Relaxed surfaces of NiIrGe2 (Pmn21)

Miller indices refer to the conventional cell with roughly a = 3.6 Å, b = 5.4 Å, c = 6.0 Å. A slab's termination, or an adsorbate's site, needn't be the most stable one. Unless it was free, the lattice is the bulk crystal's, which may come from another functional.

A (101) slab (12 Ge, 6 Ir and 6 Ni atoms), relaxed in r2SCAN with the first 14 atoms held:
24
Lattice="5.3375 0 0 0 7.077 0 0 0 22.5811" pbc="T T F"
Ge 3.041 1.235 6.117
Ge 2.297 4.773 6.117
Ni 1.288 2.714 6.933
Ni 4.05 6.253 6.933
Ir 3.928 3.281 7.064
Ir 1.41 6.82 7.064
Ge 5.052 1.228 7.943
Ge 0.286 4.766 7.943
Ge 2.339 2.981 9.002
Ge 2.998 6.519 9.002
Ni 1.331 0.938 9.881
Ni 4.007 4.477 9.881
Ir 3.984 1.46 10.188
Ir 1.353 4.998 10.188
Ge 0.248 3.003 11.065
Ge 5.09 6.541 11.065
Ge 2.35 1.207 12.144
Ge 2.987 4.746 12.144
Ni 4.007 2.716 12.965
Ni 1.33 6.255 12.965
Ir 1.322 3.267 13.198
Ir 4.015 6.806 13.198
Ge 0.386 1.198 13.988
Ge 4.951 4.737 13.988

A (101) slab (12 Ge, 6 Ir and 6 Ni atoms), relaxed in r2SCAN with the first 14 atoms held:
24
Lattice="5.3375 0 0 0 7.077 0 0 0 22.5811" pbc="T T F"
Ge 0.387 1.169 6.089
Ge 4.95 4.708 6.089
Ir 1.331 3.241 6.859
Ir 4.007 6.779 6.859
Ni 4.014 2.692 7.115
Ni 1.323 6.23 7.115
Ge 2.356 1.182 7.93
Ge 2.981 4.721 7.93
Ge 0.285 2.977 9.002
Ge 5.052 6.516 9.002
Ir 3.984 1.46 9.893
Ir 1.353 4.998 9.893
Ni 1.331 0.938 10.2
Ni 4.007 4.477 10.2
Ge 2.389 2.99 11.037
Ge 2.948 6.529 11.037
Ge 5.044 1.228 12.137
Ge 0.293 4.766 12.137
Ir 3.931 3.288 13.011
Ir 1.406 6.826 13.011
Ni 1.298 2.72 13.11
Ni 4.039 6.258 13.11
Ge 3.038 1.241 13.947
Ge 2.299 4.78 13.947

A (101) slab with H added as an adsorbate (12 Ge, 1 H, 6 Ir and 6 Ni atoms), relaxed in r2SCAN with the first 14 atoms held:
25
Lattice="5.3375 0 0 0 7.077 0 0 0 22.5811" pbc="T T F"
Ge 3.041 1.235 6.117
Ge 2.297 4.773 6.117
Ni 1.288 2.714 6.933
Ni 4.05 6.253 6.933
Ir 3.928 3.281 7.064
Ir 1.41 6.82 7.064
Ge 5.052 1.228 7.943
Ge 0.286 4.766 7.943
Ge 2.339 2.981 9.002
Ge 2.998 6.519 9.002
Ni 1.331 0.938 9.881
Ni 4.007 4.477 9.881
Ir 3.984 1.46 10.188
Ir 1.353 4.998 10.188
Ge 0.236 3.008 11.068
Ge 5.096 6.548 11.123
Ge 2.375 1.19 12.108
Ge 2.972 4.721 12.119
Ni 3.992 2.714 12.962
Ni 1.323 6.262 13.045
Ir 1.326 3.204 13.202
Ir 3.967 6.738 13.347
Ge 0.294 1.207 14.025
Ge 4.965 4.672 14.01
H 2.521 6.609 14.259

A (101) slab with H added as an adsorbate (12 Ge, 1 H, 6 Ir and 6 Ni atoms), relaxed in r2SCAN with the first 14 atoms held:
25
Lattice="5.3375 0 0 0 7.077 0 0 0 22.5811" pbc="T T F"
Ge 0.387 1.169 6.089
Ge 4.95 4.708 6.089
Ir 1.331 3.241 6.859
Ir 4.007 6.779 6.859
Ni 4.014 2.692 7.115
Ni 1.323 6.23 7.115
Ge 2.356 1.182 7.93
Ge 2.981 4.721 7.93
Ge 0.285 2.977 9.002
Ge 5.052 6.516 9.002
Ir 3.984 1.46 9.893
Ir 1.353 4.998 9.893
Ni 1.331 0.938 10.2
Ni 4.007 4.477 10.2
Ge 2.39 2.985 11.05
Ge 2.933 6.52 11.075
Ge 5.097 1.23 12.1
Ge 0.285 4.773 12.121
Ir 3.95 3.244 13.025
Ni 1.292 2.745 13.134
Ni 4.006 6.289 13.182
Ir 1.314 6.765 13.269
Ge 3.001 1.251 13.948
Ge 2.349 4.728 13.996
H 0.004 6.672 14.31
